Relaxed surfaces of Ni5GeBi (I4/mmm)

Miller indices refer to the conventional cell with roughly a = 3.5 Å, c = 28.0 Å. A slab's termination, or an adsorbate's site, needn't be the most stable one. Unless it was free, the lattice is the bulk crystal's, which may come from another functional.

A (001) slab (2 Bi, 2 Ge and 10 Ni atoms), relaxed in RPBE:
14
Lattice="3.722 0 0 0 3.722 0 0 0 25.9707" pbc="T T F"
Bi 0 0 7.223
Ni 1.861 1.861 7.851
Ni 1.861 0 9.53
Ni 0 1.861 9.53
Ge 0 0 11.222
Ni 1.861 1.861 11.264
Ni 1.861 0 12.985
Ni 0 1.861 12.985
Ge 0 0 14.749
Ni 1.861 1.861 14.706
Ni 1.861 0 16.441
Ni 0 1.861 16.441
Ni 1.861 1.861 18.12
Bi 0 0 18.748

A (001) slab with O added as an adsorbate (4 Bi, 4 Ge, 20 Ni and 1 O atoms), relaxed in RPBE with the first 20 atoms held:
29
Lattice="3.722 3.722 0 -3.722 3.722 0 0 0 25.9707" pbc="T T F"
Bi 0 0 5.973
Bi 0 3.722 5.973
Ni -1.861 1.861 6.601
Ni 1.861 1.861 6.601
Ni 0 1.861 8.28
Ni -1.861 3.722 8.28
Ni 1.861 3.722 8.28
Ni 0 5.583 8.28
Ge 0 0 9.972
Ni -1.861 1.861 10.014
Ni 1.861 1.861 10.014
Ge 0 3.722 9.972
Ni 0 1.861 11.735
Ni -1.861 3.722 11.735
Ni 1.861 3.722 11.735
Ni 0 5.583 11.735
Ge 0 0 13.499
Ni -1.861 1.861 13.456
Ni 1.861 1.861 13.456
Ge 0 3.722 13.499
Ni -0.004 5.583 15.138
Ni 0.012 1.861 15.196
Ni -1.862 3.744 15.167
Ni 1.86 3.7 15.167
Ni 1.818 5.583 16.719
Ni -1.823 5.583 16.875
Bi -0.016 0.065 17.642
Bi -0.016 3.657 17.642
O -1.37 1.861 18.503

A (001) slab with O added as an adsorbate (4 Bi, 4 Ge, 20 Ni and 1 O atoms), relaxed in RPBE with the first 20 atoms held:
29
Lattice="3.722 3.722 0 -3.722 3.722 0 0 0 25.9707" pbc="T T F"
Bi 0 0 5.973
Bi 0 3.722 5.973
Ni -1.861 1.861 6.601
Ni 1.861 1.861 6.601
Ni 0 1.861 8.28
Ni -1.861 3.722 8.28
Ni 1.861 3.722 8.28
Ni 0 5.583 8.28
Ge 0 0 9.972
Ni -1.861 1.861 10.014
Ni 1.861 1.861 10.014
Ge 0 3.722 9.972
Ni 0 1.861 11.735
Ni -1.861 3.722 11.735
Ni 1.861 3.722 11.735
Ni 0 5.583 11.735
Ge 0 0 13.499
Ni -1.861 1.861 13.456
Ni 1.861 1.861 13.456
Ge 0 3.722 13.499
Ni 1.852 3.728 15.139
Ni 0.006 5.574 15.139
Ni -0.005 1.87 15.213
Ni -1.852 3.717 15.213
Ni 1.928 1.928 16.773
Ni 1.811 5.533 16.873
Bi 0.046 0.046 17.576
Bi -0.06 3.662 17.621
O 1.486 1.486 18.528

A (001) slab with O added as an adsorbate (4 Bi, 4 Ge, 20 Ni and 1 O atoms), relaxed in RPBE with the first 20 atoms held:
29
Lattice="3.722 3.722 0 -3.722 3.722 0 0 0 25.9707" pbc="T T F"
Bi 0 0 5.973
Bi 0 3.722 5.973
Ni -1.861 1.861 6.601
Ni 1.861 1.861 6.601
Ni 0 1.861 8.28
Ni -1.861 3.722 8.28
Ni 1.861 3.722 8.28
Ni 0 5.583 8.28
Ge 0 0 9.972
Ni -1.861 1.861 10.014
Ni 1.861 1.861 10.014
Ge 0 3.722 9.972
Ni 0 1.861 11.735
Ni -1.861 3.722 11.735
Ni 1.861 3.722 11.735
Ni 0 5.583 11.735
Ge 0 0 13.499
Ni -1.861 1.861 13.456
Ni 1.861 1.861 13.456
Ge 0 3.722 13.499
Ni -0.028 1.861 15.163
Ni -1.861 3.694 15.163
Ni 1.861 3.75 15.163
Ni 0.028 5.583 15.163
Ni 1.861 1.861 16.647
Ni -1.861 1.861 16.88
Bi 0 0 17.697
Bi 0 3.722 17.697
O 1.861 1.861 18.461

A (001) slab with OH added as an adsorbate (4 Bi, 4 Ge, 1 H, 20 Ni and 1 O atoms), relaxed in RPBE with the first 20 atoms held:
30
Lattice="3.722 3.722 0 -3.722 3.722 0 0 0 25.9707" pbc="T T F"
Bi 0 0 5.973
Bi 0 3.722 5.973
Ni -1.861 1.861 6.601
Ni 1.861 1.861 6.601
Ni 0 1.861 8.28
Ni -1.861 3.722 8.28
Ni 1.861 3.722 8.28
Ni 0 5.583 8.28
Ge 0 0 9.972
Ni -1.861 1.861 10.014
Ni 1.861 1.861 10.014
Ge 0 3.722 9.972
Ni 0 1.861 11.735
Ni -1.861 3.722 11.735
Ni 1.861 3.722 11.735
Ni 0 5.583 11.735
Ge 0 0 13.499
Ni -1.861 1.861 13.456
Ni 1.861 1.861 13.456
Ge 0 3.722 13.499
Ni 0.016 1.862 15.19
Ni -1.861 3.74 15.195
Ni 1.86 3.707 15.187
Ni -0.017 5.583 15.19
Ni -1.862 1.88 16.855
Ni 1.861 1.862 16.949
Bi 3.705 3.728 17.447
Bi 0.016 3.727 17.454
O -1.861 5.211 18.922
H 1.88 2.273 19.498

A (001) slab with OH added as an adsorbate (4 Bi, 4 Ge, 1 H, 20 Ni and 1 O atoms), relaxed in RPBE with the first 20 atoms held:
30
Lattice="3.722 3.722 0 -3.722 3.722 0 0 0 25.9707" pbc="T T F"
Bi 0 0 5.973
Bi 0 3.722 5.973
Ni -1.861 1.861 6.601
Ni 1.861 1.861 6.601
Ni 0 1.861 8.28
Ni -1.861 3.722 8.28
Ni 1.861 3.722 8.28
Ni 0 5.583 8.28
Ge 0 0 9.972
Ni -1.861 1.861 10.014
Ni 1.861 1.861 10.014
Ge 0 3.722 9.972
Ni 0 1.861 11.735
Ni -1.861 3.722 11.735
Ni 1.861 3.722 11.735
Ni 0 5.583 11.735
Ge 0 0 13.499
Ni -1.861 1.861 13.456
Ni 1.861 1.861 13.456
Ge 0 3.722 13.499
Ni 0 1.867 15.175
Ni -1.858 3.722 15.176
Ni 1.859 3.722 15.176
Ni 0 5.577 15.175
Ni 1.861 1.866 16.838
Ni 1.861 5.578 16.838
Bi -0.005 3.722 17.456
Bi 3.712 3.722 17.803
O 3.429 3.722 19.969
H -3.157 3.722 20.431
